Relaxed structures from a DFT study of a vacancy of Be next to a vacancy of O in BeO (P63mc)

They can include metastable forms and reference structures, such as a clean host or a free molecule. Learned potentials proposed many of the starting structures, and made any amorphous part.

A periodic cell (149 Be and 149 O atoms), relaxed in DD-r2SCAN (33.8% exact exchange):
298
Lattice="13.3467 0 0 -6.6734 11.5586 0 0 0 12.998" pbc="T T T"
Be -0.001 1.539 0.002
Be 2.66 1.539 0.006
Be 5.339 1.523 0.03
Be 8.005 1.523 0.03
Be 10.684 1.539 0.006
Be -1.331 3.859 0.004
Be 1.328 3.859 0.004
Be 3.987 3.884 0.024
Be 6.672 3.902 0.004
Be 9.357 3.884 0.024
Be -0.001 6.166 0.002
Be -1.34 8.471 -0.001
Be 1.337 8.471 -0.001
Be -2.676 10.777 0.004
Be -0.001 10.776 0.007
Be 2.673 10.777 0.004
O -0.001 1.541 1.638
O 2.668 1.54 1.638
O 5.335 1.535 1.647
O 8.009 1.535 1.647
O 10.676 1.54 1.638
O 4.003 3.85 1.646
O 9.341 3.85 1.646
O -1.336 3.852 1.638
O 1.333 3.852 1.638
O -2.666 6.165 1.639
O -0.001 6.166 1.639
O 2.663 6.165 1.639
O -4.003 8.479 1.636
O -1.335 8.478 1.637
O 1.332 8.478 1.637
O 4 8.479 1.636
O 6.672 8.476 1.636
O -5.34 10.788 1.637
O -2.67 10.788 1.638
O -0.001 10.787 1.64
O 2.668 10.788 1.638
O 5.337 10.788 1.637
O 6.672 3.821 1.662
O 5.323 6.17 1.661
O 8.021 6.17 1.661
Be 6.672 5.398 2.134
Be 1.331 0.766 2.167
Be 3.996 0.765 2.171
Be 6.672 0.763 2.175
Be 9.348 0.765 2.171
Be 12.013 0.766 2.167
Be -0.001 3.082 2.168
Be 2.665 3.082 2.169
Be 5.34 3.082 2.178
Be 8.004 3.082 2.178
Be 10.679 3.082 2.169
Be -1.336 5.397 2.166
Be 1.334 5.397 2.166
Be 4.005 5.406 2.167
Be 9.339 5.406 2.167
Be -2.673 7.706 2.163
Be -0.001 7.706 2.166
Be 2.67 7.706 2.163
Be 5.337 7.702 2.159
Be 8.007 7.702 2.159
Be -4.008 10.012 2.164
Be -1.338 10.013 2.168
Be 1.335 10.013 2.168
Be 4.006 10.012 2.164
Be 6.672 10.01 2.162
O 1.333 0.771 3.804
O 4.001 0.77 3.806
O 6.672 0.769 3.808
O 9.343 0.77 3.806
O 12.011 0.771 3.804
O -0.001 3.082 3.804
O 2.665 3.08 3.804
O 5.337 3.081 3.822
O 8.007 3.081 3.821
O 10.679 3.08 3.804
O -1.334 5.394 3.804
O 1.331 5.394 3.804
O 3.996 5.393 3.807
O 6.672 5.389 3.81
O 9.348 5.393 3.806
O -2.669 7.708 3.802
O -0.001 7.707 3.804
O 2.666 7.707 3.802
O 5.336 7.712 3.803
O 8.008 7.712 3.803
O -4.005 10.02 3.803
O -1.336 10.019 3.805
O 1.333 10.019 3.806
O 4.002 10.02 3.803
O 6.672 10.021 3.801
Be -0.001 1.54 4.332
Be 2.664 1.54 4.333
Be 5.334 1.535 4.329
Be 8.01 1.535 4.329
Be 10.68 1.54 4.333
Be -1.333 3.855 4.332
Be 1.331 3.855 4.332
Be 3.993 3.859 4.326
Be 6.672 3.862 4.325
Be 9.351 3.859 4.326
Be -2.668 6.168 4.331
Be -0.001 6.166 4.332
Be 2.665 6.168 4.331
Be 5.334 6.171 4.318
Be 8.01 6.171 4.318
Be -4.006 8.477 4.331
Be -1.337 8.475 4.333
Be 1.334 8.475 4.333
Be 4.003 8.477 4.331
Be 6.672 8.478 4.329
Be -5.341 10.786 4.331
Be -2.673 10.785 4.333
Be -0.001 10.783 4.334
Be 2.671 10.784 4.333
Be 5.339 10.786 4.331
O -0.001 1.541 5.97
O 2.668 1.541 5.972
O 5.335 1.536 5.97
O 8.009 1.536 5.97
O 10.676 1.541 5.972
O -1.334 3.854 5.969
O 1.332 3.853 5.969
O 3.994 3.852 5.963
O 6.672 3.855 6.022
O 9.35 3.852 5.963
O -2.667 6.168 5.966
O -0.001 6.167 5.968
O 2.664 6.168 5.966
O 5.331 6.174 5.956
O 8.013 6.174 5.956
O -4 8.482 5.966
O -1.335 8.479 5.971
O 1.332 8.479 5.971
O 3.998 8.482 5.966
O 6.672 8.482 5.963
O -5.339 10.79 5.969
O -2.67 10.79 5.972
O -0.001 10.791 5.974
O 2.667 10.79 5.972
O 5.337 10.79 5.969
Be 1.331 0.768 6.499
Be 3.995 0.764 6.499
Be 6.672 0.764 6.497
Be 9.349 0.764 6.499
Be 12.013 0.768 6.499
Be -0.001 3.082 6.497
Be 2.658 3.083 6.498
Be 5.296 3.065 6.452
Be 8.048 3.065 6.452
Be 10.686 3.083 6.498
Be -1.335 5.399 6.499
Be 1.332 5.399 6.499
Be 3.997 5.405 6.497
Be 9.347 5.405 6.497
Be 6.672 5.465 6.468
Be -2.671 7.709 6.502
Be -0.001 7.707 6.5
Be 2.669 7.708 6.502
Be 5.334 7.718 6.501
Be 8.01 7.718 6.501
Be -4.007 10.016 6.5
Be -1.337 10.015 6.501
Be 1.334 10.015 6.501
Be 4.005 10.016 6.501
Be 6.672 10.016 6.5
O 1.335 0.773 8.137
O 4.008 0.779 8.142
O 6.672 0.781 8.144
O 9.336 0.779 8.142
O 12.009 0.773 8.137
O -0.001 3.081 8.134
O 2.669 3.082 8.137
O 5.339 3.089 8.131
O 8.004 3.089 8.131
O 10.675 3.082 8.137
O -1.332 5.394 8.133
O 1.329 5.394 8.133
O 3.99 5.385 8.117
O 6.672 5.411 8.113
O 9.354 5.385 8.117
O -2.669 7.707 8.136
O -0.001 7.708 8.136
O 2.666 7.707 8.136
O 5.336 7.718 8.118
O 8.008 7.718 8.118
O -4.003 10.025 8.134
O -1.334 10.023 8.138
O 1.331 10.023 8.138
O 4 10.025 8.134
O 6.672 10.024 8.133
Be 6.672 3.885 8.153
Be -0.001 1.541 8.664
Be 2.663 1.543 8.664
Be 5.338 1.544 8.657
Be 8.006 1.543 8.657
Be 10.681 1.543 8.664
Be -1.331 3.859 8.66
Be 1.328 3.859 8.66
Be 3.992 3.875 8.658
Be 9.352 3.875 8.658
Be -2.672 6.166 8.674
Be -0.001 6.167 8.667
Be 2.669 6.166 8.674
Be 5.325 6.177 8.72
Be 8.019 6.177 8.72
Be -4.013 8.473 8.675
Be -1.338 8.474 8.668
Be 1.335 8.474 8.668
Be 4.01 8.473 8.675
Be 6.672 8.468 8.669
Be -5.342 10.784 8.667
Be -2.673 10.784 8.663
Be -0.001 10.785 8.668
Be 2.671 10.784 8.663
Be 5.339 10.784 8.667
O 5.21 6.216 10.249
O 8.134 6.217 10.249
O -0.001 1.541 10.303
O 2.668 1.543 10.308
O 10.677 1.542 10.308
O 5.341 1.568 10.309
O 8.003 1.568 10.309
O 3.994 3.843 10.3
O 9.35 3.843 10.3
O -1.325 3.853 10.299
O 1.323 3.853 10.299
O -2.637 6.162 10.303
O -0.001 6.168 10.303
O 2.635 6.162 10.303
O -3.99 8.499 10.301
O -1.33 8.484 10.302
O 1.328 8.484 10.302
O 3.988 8.499 10.301
O 6.672 8.475 10.293
O -5.34 10.79 10.302
O -2.667 10.793 10.302
O -0.001 10.807 10.307
O 2.664 10.793 10.302
O 5.337 10.79 10.302
Be 3.972 0.734 10.838
Be 9.372 0.734 10.838
Be 1.325 0.76 10.834
Be 12.02 0.76 10.834
Be -0.001 3.081 10.834
Be 2.619 3.088 10.834
Be 10.726 3.088 10.834
Be -1.331 5.405 10.835
Be 1.328 5.405 10.835
Be 4.032 5.438 10.832
Be 9.312 5.438 10.832
Be 5.35 7.648 10.817
Be 7.994 7.648 10.817
Be -2.678 7.705 10.825
Be -0.001 7.707 10.832
Be 2.675 7.705 10.825
Be -4.012 10.005 10.833
Be -1.336 10.013 10.834
Be 1.333 10.013 10.834
Be 4.01 10.005 10.833
Be 6.672 9.994 10.828
Be 6.672 0.771 10.854
Be 5.025 2.933 10.966
Be 8.319 2.933 10.966
O 1.333 0.77 12.47
O 4.004 0.771 12.468
O 6.672 0.771 12.478
O 9.34 0.771 12.468
O 12.011 0.77 12.47
O -0.001 3.08 12.469
O 2.666 3.082 12.468
O 5.327 3.071 12.464
O 8.017 3.071 12.464
O 10.678 3.082 12.468
O -1.331 5.392 12.473
O 1.329 5.392 12.473
O 3.992 5.389 12.475
O 9.352 5.389 12.476
O -2.669 7.706 12.468
O -0.001 7.706 12.47
O 2.666 7.706 12.468
O 5.337 7.703 12.469
O 8.007 7.703 12.469
O -4.005 10.02 12.47
O -1.336 10.019 12.47
O 1.333 10.019 12.47
O 4.002 10.02 12.47
O 6.672 10.016 12.467
O 6.672 5.369 12.611
Be 5.378 6.142 12.965
Be 7.966 6.142 12.965
Be -2.676 6.166 12.995
Be 2.673 6.166 12.995
Be -4.017 8.463 12.99
Be 4.015 8.463 12.99
Be 6.672 8.457 12.985
Be -5.344 10.779 12.997
Be 5.341 10.779 12.997

A periodic cell (149 Be and 149 O atoms, charge -1, net moment 1 μB), relaxed in DD-r2SCAN (33.8% exact exchange):
298
Lattice="13.3467 0 0 -6.6734 11.5586 0 0 0 12.998" pbc="T T T"
Be -0.001 1.541 0
Be 2.668 1.544 0
Be 5.34 1.543 0.003
Be 8.005 1.543 0.003
Be 10.677 1.544 0
Be -1.336 3.856 -0.001
Be 1.335 3.856 -0.001
Be -0.001 6.164 0.001
Be -2.673 10.785 0.001
Be -0.001 10.785 0.001
Be 2.672 10.785 0.001
O -0.001 1.541 1.638
O 2.669 1.541 1.638
O 5.336 1.537 1.638
O 8.009 1.537 1.638
O 10.677 1.541 1.638
O -1.335 3.852 1.638
O 1.334 3.852 1.638
O 4.005 3.851 1.638
O 9.341 3.851 1.638
O -2.665 6.165 1.64
O -0.001 6.165 1.64
O 2.664 6.165 1.64
O -4.001 8.481 1.639
O -1.334 8.478 1.638
O 1.333 8.478 1.638
O 4 8.481 1.639
O 6.673 8.478 1.64
O -5.339 10.79 1.638
O -2.669 10.789 1.639
O -0.001 10.788 1.639
O 2.668 10.789 1.639
O 5.338 10.79 1.638
O 6.673 3.826 1.661
O 5.32 6.174 1.664
O 8.025 6.174 1.664
Be 6.673 5.397 2.129
Be 1.334 0.769 2.165
Be 4.003 0.77 2.166
Be 6.673 0.771 2.166
Be 9.343 0.77 2.166
Be 12.012 0.769 2.165
Be -0.001 3.083 2.166
Be 2.672 3.085 2.164
Be 5.343 3.083 2.169
Be 8.003 3.083 2.169
Be 10.673 3.085 2.164
Be -1.337 5.396 2.165
Be 1.336 5.396 2.165
Be 4.008 5.401 2.165
Be 9.337 5.401 2.165
Be -2.673 7.705 2.163
Be -0.001 7.706 2.165
Be 2.671 7.705 2.163
Be 5.337 7.701 2.163
Be 8.008 7.701 2.163
Be -4.006 10.014 2.164
Be -1.336 10.016 2.166
Be 1.335 10.016 2.166
Be 4.004 10.014 2.164
Be 6.673 10.011 2.163
O 1.334 0.772 3.804
O 4.003 0.77 3.804
O 6.673 0.77 3.804
O 9.342 0.77 3.804
O 12.011 0.772 3.804
O -0.001 3.082 3.804
O 2.667 3.081 3.803
O 5.335 3.079 3.811
O 8.011 3.079 3.811
O 10.678 3.081 3.803
O -1.334 5.393 3.804
O 1.333 5.393 3.804
O 3.999 5.392 3.809
O 6.673 5.392 3.802
O 9.347 5.392 3.809
O -2.669 7.707 3.803
O -0.001 7.706 3.804
O 2.668 7.707 3.803
O 5.337 7.711 3.808
O 8.009 7.711 3.808
O -4.004 10.02 3.804
O -1.335 10.018 3.805
O 1.334 10.018 3.805
O 4.003 10.02 3.804
O 6.673 10.021 3.803
Be -0.001 1.541 4.333
Be 2.668 1.542 4.332
Be 5.337 1.542 4.332
Be 8.008 1.542 4.332
Be 10.677 1.542 4.332
Be -1.336 3.854 4.332
Be 1.334 3.854 4.332
Be 4.002 3.855 4.332
Be 6.673 3.86 4.326
Be 9.344 3.855 4.332
Be -2.671 6.165 4.333
Be -0.001 6.164 4.333
Be 2.67 6.165 4.333
Be 5.342 6.164 4.328
Be 8.004 6.164 4.328
Be -4.006 8.475 4.333
Be -1.337 8.475 4.334
Be 1.335 8.475 4.334
Be 4.005 8.475 4.333
Be 6.673 8.476 4.333
Be -5.34 10.787 4.332
Be -2.671 10.787 4.333
Be -0.001 10.787 4.333
Be 2.67 10.787 4.333
Be 5.339 10.787 4.332
O -0.001 1.542 5.97
O 2.669 1.541 5.97
O 5.338 1.54 5.971
O 8.007 1.54 5.971
O 10.677 1.541 5.97
O 4.002 3.85 5.968
O 9.343 3.85 5.968
O -1.335 3.852 5.97
O 1.334 3.852 5.97
O 6.673 3.853 5.973
O -2.667 6.166 5.967
O -0.001 6.165 5.969
O 2.666 6.166 5.967
O 5.339 6.165 5.967
O 8.007 6.165 5.967
O -4.001 8.479 5.968
O -1.335 8.478 5.971
O 1.333 8.478 5.971
O 4 8.479 5.968
O 6.673 8.481 5.964
O -5.339 10.79 5.969
O -2.669 10.789 5.97
O -0.001 10.789 5.971
O 2.668 10.789 5.97
O 5.337 10.79 5.969
Be 1.334 0.769 6.501
Be 4.002 0.77 6.5
Be 6.673 0.769 6.5
Be 9.343 0.77 6.5
Be 12.012 0.769 6.501
Be -0.001 3.083 6.5
Be 2.669 3.084 6.501
Be 5.334 3.083 6.485
Be 8.011 3.083 6.485
Be 10.677 3.084 6.501
Be -1.337 5.396 6.502
Be 1.335 5.396 6.502
Be 4.005 5.398 6.503
Be 6.673 5.407 6.509
Be 9.341 5.398 6.503
Be -2.673 7.705 6.504
Be -0.001 7.706 6.502
Be 2.672 7.705 6.504
Be 5.34 7.707 6.505
Be 8.006 7.707 6.505
Be -4.006 10.015 6.502
Be -1.336 10.016 6.501
Be 1.335 10.016 6.501
Be 4.004 10.015 6.502
Be 6.673 10.015 6.502
O 1.335 0.773 8.136
O 4.006 0.774 8.137
O 6.673 0.772 8.138
O 9.34 0.774 8.137
O 12.011 0.773 8.136
O -0.001 3.082 8.136
O 2.67 3.081 8.137
O 5.342 3.083 8.135
O 8.004 3.083 8.135
O 10.676 3.081 8.137
O -1.332 5.392 8.133
O 1.331 5.392 8.133
O 3.991 5.384 8.12
O 6.673 5.383 8.149
O 9.354 5.384 8.12
O -2.67 7.706 8.137
O -0.001 7.706 8.136
O 2.668 7.706 8.137
O 5.34 7.718 8.12
O 8.006 7.718 8.12
O -4.003 10.023 8.134
O -1.335 10.019 8.137
O 1.334 10.019 8.137
O 4.002 10.023 8.134
O 6.673 10.025 8.134
Be 6.673 3.864 8.562
Be -0.001 1.542 8.666
Be 2.668 1.543 8.667
Be 5.34 1.542 8.666
Be 8.006 1.542 8.666
Be 10.677 1.543 8.667
Be -1.336 3.856 8.666
Be 1.334 3.856 8.666
Be 4.004 3.868 8.666
Be 9.342 3.868 8.666
Be -2.676 6.162 8.676
Be -0.001 6.163 8.669
Be 2.674 6.162 8.676
Be 5.334 6.17 8.726
Be 8.012 6.17 8.726
Be -4.014 8.472 8.677
Be -1.339 8.473 8.669
Be 1.337 8.473 8.669
Be 4.013 8.472 8.677
Be 6.673 8.467 8.671
Be -5.341 10.786 8.668
Be -2.673 10.787 8.667
Be -0.001 10.786 8.668
Be 2.671 10.787 8.667
Be 5.339 10.786 8.668
O -0.001 1.542 10.303
O 2.669 1.542 10.304
O 5.336 1.539 10.304
O 8.01 1.539 10.304
O 10.677 1.542 10.304
O 4.016 3.845 10.298
O 9.33 3.845 10.298
O -1.334 3.85 10.302
O 1.333 3.85 10.302
O -2.636 6.162 10.304
O -0.001 6.164 10.304
O 2.635 6.162 10.304
O 5.204 6.233 10.253
O 8.141 6.233 10.253
O -3.988 8.506 10.303
O -1.33 8.481 10.303
O 1.329 8.481 10.303
O 3.986 8.506 10.303
O 6.673 8.482 10.296
O -5.339 10.794 10.303
O -2.666 10.795 10.303
O -0.001 10.793 10.304
O 2.665 10.795 10.303
O 5.338 10.794 10.303
Be 1.332 0.768 10.832
Be 3.995 0.763 10.835
Be 6.673 0.771 10.837
Be 9.351 0.763 10.835
Be 12.014 0.768 10.832
Be -0.001 3.083 10.832
Be 2.667 3.088 10.833
Be 10.679 3.088 10.833
Be -1.334 5.398 10.834
Be 1.333 5.398 10.834
Be 4.041 5.426 10.827
Be 9.305 5.426 10.827
Be -2.679 7.703 10.825
Be -0.001 7.705 10.831
Be 2.677 7.703 10.825
Be 5.348 7.656 10.82
Be 7.997 7.656 10.82
Be -4.006 10.014 10.832
Be -1.337 10.016 10.832
Be 1.335 10.016 10.832
Be 4.005 10.014 10.832
Be 6.673 10.001 10.829
Be 5.273 3.048 10.86
Be 8.072 3.048 10.86
O 1.334 0.773 12.47
O 4.004 0.771 12.47
O 6.673 0.769 12.471
O 9.342 0.771 12.47
O 12.011 0.773 12.47
O -0.001 3.082 12.47
O 2.669 3.082 12.469
O 5.337 3.077 12.455
O 8.008 3.077 12.455
O 10.676 3.082 12.469
O -1.331 5.392 12.474
O 1.33 5.392 12.474
O 3.995 5.391 12.474
O 9.351 5.391 12.474
O -2.669 7.706 12.469
O -0.001 7.706 12.47
O 2.667 7.706 12.469
O 5.337 7.71 12.472
O 8.008 7.71 12.472
O -4.004 10.023 12.472
O -1.335 10.018 12.47
O 1.334 10.018 12.47
O 4.002 10.023 12.472
O 6.673 10.02 12.47
O 6.673 5.383 12.624
Be 4.007 3.87 12.995
Be 6.673 3.901 12.984
Be 9.338 3.87 12.995
Be 5.377 6.144 12.965
Be 7.969 6.144 12.965
Be -2.68 6.163 12.993
Be 2.678 6.163 12.993
Be -4.016 8.467 12.99
Be -1.339 8.472 12.995
Be 1.338 8.472 12.995
Be 4.015 8.467 12.99
Be 6.673 8.46 12.987
Be -5.342 10.784 12.996
Be 5.34 10.784 12.996

A periodic cell (149 Be and 149 O atoms, charge -2), relaxed in DD-r2SCAN (33.8% exact exchange):
298
Lattice="13.3467 0 0 -6.6734 11.5586 0 0 0 12.998" pbc="T T T"
O -0.001 1.541 1.637
O 2.667 1.541 1.636
O 5.336 1.536 1.641
O 8.008 1.536 1.641
O 10.677 1.54 1.636
O -1.335 3.853 1.637
O 1.332 3.853 1.637
O 3.998 3.855 1.641
O 6.672 3.853 1.634
O 9.346 3.854 1.641
O -2.668 6.166 1.637
O -0.001 6.165 1.637
O 2.665 6.167 1.637
O 5.334 6.168 1.641
O 8.011 6.168 1.641
O -4.004 8.478 1.636
O -1.336 8.476 1.637
O 1.333 8.476 1.637
O 4.001 8.478 1.636
O 6.672 8.478 1.636
O -5.34 10.788 1.637
O -2.671 10.787 1.636
O -0.001 10.785 1.636
O 2.668 10.787 1.636
O 5.338 10.788 1.637
Be 1.335 0.772 2.167
Be 4.005 0.773 2.167
Be 6.672 0.773 2.166
Be 9.339 0.773 2.167
Be 12.009 0.772 2.167
Be -0.001 3.084 2.167
Be 2.671 3.084 2.167
Be 5.345 3.087 2.162
Be 7.999 3.087 2.162
Be 10.673 3.084 2.167
Be -1.337 5.394 2.166
Be 1.335 5.394 2.166
Be 4.004 5.393 2.167
Be 6.672 5.386 2.162
Be 9.34 5.393 2.167
Be -2.672 7.705 2.166
Be -0.001 7.706 2.166
Be 2.669 7.705 2.166
Be 5.338 7.702 2.167
Be 8.006 7.702 2.167
Be -4.004 10.017 2.166
Be -1.336 10.019 2.166
Be 1.333 10.019 2.166
Be 4.002 10.017 2.166
Be 6.672 10.016 2.167
O 1.332 0.77 3.804
O 3.999 0.769 3.8
O 6.672 0.766 3.796
O 9.345 0.769 3.8
O 12.012 0.77 3.804
O -0.001 3.082 3.802
O 2.664 3.08 3.8
O 5.337 3.082 3.798
O 8.007 3.082 3.799
O 10.68 3.08 3.8
O -1.335 5.394 3.802
O 1.332 5.394 3.802
O 3.999 5.397 3.796
O 6.672 5.395 3.798
O 9.345 5.396 3.797
O -2.67 7.707 3.802
O -0.001 7.706 3.803
O 2.667 7.707 3.802
O 5.337 7.71 3.8
O 8.007 7.71 3.8
O -4.006 10.018 3.802
O -1.337 10.017 3.802
O 1.334 10.017 3.802
O 4.003 10.018 3.802
O 6.672 10.019 3.804
Be -0.001 1.542 4.337
Be 2.672 1.544 4.34
Be 5.34 1.546 4.34
Be 8.004 1.546 4.34
Be 10.672 1.543 4.34
Be -1.339 3.852 4.337
Be 1.336 3.852 4.337
Be 4.008 3.853 4.34
Be 9.336 3.853 4.34
Be -2.675 6.162 4.337
Be -0.001 6.163 4.336
Be 2.672 6.162 4.337
Be 5.34 6.16 4.34
Be 8.004 6.16 4.34
Be -4.008 8.475 4.337
Be -1.337 8.477 4.336
Be 1.335 8.477 4.336
Be 4.005 8.475 4.337
Be 6.672 8.472 4.34
Be -5.34 10.788 4.337
Be -2.671 10.791 4.337
Be -0.001 10.793 4.337
Be 2.668 10.791 4.337
Be 5.337 10.788 4.337
Be 6.672 3.853 4.359
O -0.001 1.542 5.97
O 2.668 1.541 5.971
O 5.339 1.526 5.952
O 8.005 1.526 5.952
O 10.676 1.541 5.971
O -1.332 3.855 5.967
O 1.329 3.855 5.967
O 3.99 3.862 5.952
O 6.672 3.853 5.971
O 9.354 3.862 5.952
O -2.664 6.169 5.967
O -0.001 6.166 5.969
O 2.661 6.169 5.967
O 5.323 6.171 5.952
O 8.021 6.171 5.952
O -4.002 8.479 5.968
O -1.335 8.476 5.969
O 1.332 8.476 5.969
O 3.999 8.479 5.967
O 6.672 8.476 5.971
O -5.34 10.788 5.97
O -2.671 10.784 5.968
O -0.001 10.78 5.967
O 2.668 10.784 5.967
O 5.337 10.788 5.97
Be 1.338 0.773 6.505
Be 4.015 0.778 6.513
Be 6.672 0.782 6.505
Be 9.329 0.778 6.513
Be 12.006 0.773 6.505
Be -0.001 3.086 6.504
Be 2.68 3.09 6.513
Be 10.664 3.089 6.513
Be -1.339 5.394 6.502
Be 1.336 5.394 6.502
Be 4.013 5.388 6.505
Be 9.331 5.388 6.505
Be -2.673 7.703 6.503
Be -0.001 7.706 6.501
Be 2.67 7.703 6.502
Be 5.337 7.692 6.513
Be 8.007 7.692 6.513
Be -4.002 10.016 6.505
Be -1.335 10.02 6.502
Be 1.332 10.02 6.502
Be 3.999 10.016 6.505
Be 6.672 10.012 6.505
Be 5.348 3.088 6.559
Be 7.997 3.088 6.559
Be 6.672 5.382 6.56
O 3.987 0.74 8.139
O 9.357 0.74 8.139
O 1.329 0.768 8.138
O 6.672 0.763 8.129
O 12.015 0.768 8.138
O 5.201 3.004 8.086
O 8.143 3.004 8.086
O -0.001 3.084 8.139
O 2.634 3.084 8.139
O 10.71 3.084 8.139
O -1.333 5.398 8.137
O 1.33 5.398 8.137
O 3.996 5.398 8.129
O 9.348 5.398 8.13
O 6.672 5.552 8.086
O -2.666 7.707 8.137
O -0.001 7.706 8.137
O 2.663 7.707 8.137
O 5.319 7.735 8.139
O 8.025 7.735 8.139
O -4.004 10.017 8.139
O -1.335 10.013 8.137
O 1.332 10.013 8.137
O 4.001 10.017 8.139
O 6.672 10.022 8.138
Be -0.001 1.543 8.664
Be 2.68 1.548 8.658
Be 10.664 1.548 8.658
Be 5.348 1.594 8.656
Be 7.996 1.594 8.656
Be 4.054 3.836 8.656
Be 9.291 3.836 8.656
Be -1.339 3.852 8.667
Be 1.336 3.852 8.667
Be 5.377 6.129 8.656
Be 7.967 6.129 8.656
Be -2.686 6.156 8.663
Be -0.001 6.164 8.665
Be 2.683 6.156 8.663
Be -4.008 8.474 8.667
Be -1.337 8.477 8.665
Be 1.334 8.477 8.665
Be 4.005 8.474 8.667
Be 6.672 8.463 8.658
Be -5.338 10.787 8.664
Be -2.67 10.792 8.667
Be -0.001 10.806 8.663
Be 2.668 10.792 8.667
Be 5.336 10.787 8.664
O -0.001 1.542 10.304
O 2.671 1.543 10.303
O 10.673 1.543 10.303
O 5.349 1.558 10.31
O 7.995 1.558 10.31
O -1.338 3.855 10.308
O 1.335 3.855 10.308
O 4.023 3.855 10.31
O 9.321 3.855 10.31
O 5.346 6.146 10.31
O 7.998 6.146 10.309
O -2.672 6.164 10.305
O -0.001 6.165 10.305
O 2.67 6.164 10.305
O -4.005 8.474 10.308
O -1.336 8.476 10.305
O 1.333 8.476 10.305
O 4.002 8.474 10.308
O 6.672 8.473 10.303
O -5.339 10.788 10.304
O -2.668 10.789 10.308
O -0.001 10.79 10.305
O 2.665 10.789 10.308
O 5.337 10.788 10.304
Be 1.34 0.774 10.826
Be 4.022 0.793 10.823
Be 6.672 0.798 10.821
Be 9.322 0.793 10.823
Be 12.004 0.774 10.827
Be -0.001 3.086 10.829
Be 2.698 3.088 10.823
Be 10.647 3.088 10.823
Be 5.458 3.152 10.805
Be 7.886 3.152 10.805
Be 6.672 5.255 10.805
Be -1.343 5.393 10.828
Be 1.34 5.393 10.828
Be 4.027 5.38 10.821
Be 9.317 5.38 10.821
Be -2.675 7.701 10.828
Be -0.001 7.706 10.829
Be 2.672 7.701 10.828
Be 5.347 7.677 10.823
Be 7.997 7.677 10.823
Be -4.003 10.016 10.829
Be -1.334 10.024 10.828
Be 1.331 10.024 10.828
Be 4 10.016 10.829
Be 6.672 10.01 10.826
O 1.333 0.77 12.469
O 4.001 0.768 12.47
O 6.672 0.769 12.474
O 9.343 0.768 12.47
O 12.011 0.77 12.469
O -0.001 3.082 12.471
O 2.665 3.082 12.47
O 5.32 3.073 12.496
O 8.024 3.073 12.496
O 10.679 3.082 12.47
O -1.335 5.395 12.47
O 1.332 5.395 12.47
O 4.001 5.395 12.474
O 6.672 5.414 12.496
O 9.343 5.395 12.474
O -2.67 7.706 12.47
O -0.001 7.706 12.47
O 2.667 7.706 12.47
O 5.336 7.709 12.47
O 8.008 7.709 12.47
O -4.006 10.018 12.471
O -1.336 10.016 12.47
O 1.333 10.016 12.471
O 4.003 10.018 12.471
O 6.672 10.018 12.469
Be 6.672 3.853 12.94
Be -0.001 1.541 12.995
Be 2.672 1.544 12.993
Be 5.337 1.549 12.994
Be 8.007 1.549 12.994
Be 10.672 1.544 12.993
Be 4.009 3.849 12.994
Be 9.335 3.849 12.994
Be -1.339 3.851 12.994
Be 1.337 3.851 12.993
Be -2.677 6.161 12.994
Be -0.001 6.163 12.996
Be 2.674 6.161 12.994
Be 5.344 6.161 12.993
Be 8 6.161 12.994
Be -4.008 8.474 12.993
Be -1.337 8.477 12.996
Be 1.334 8.477 12.996
Be 4.006 8.474 12.993
Be 6.672 8.472 12.993
Be -5.34 10.788 12.994
Be -2.67 10.792 12.993
Be -0.001 10.795 12.994
Be 2.668 10.792 12.994
Be 5.337 10.788 12.995
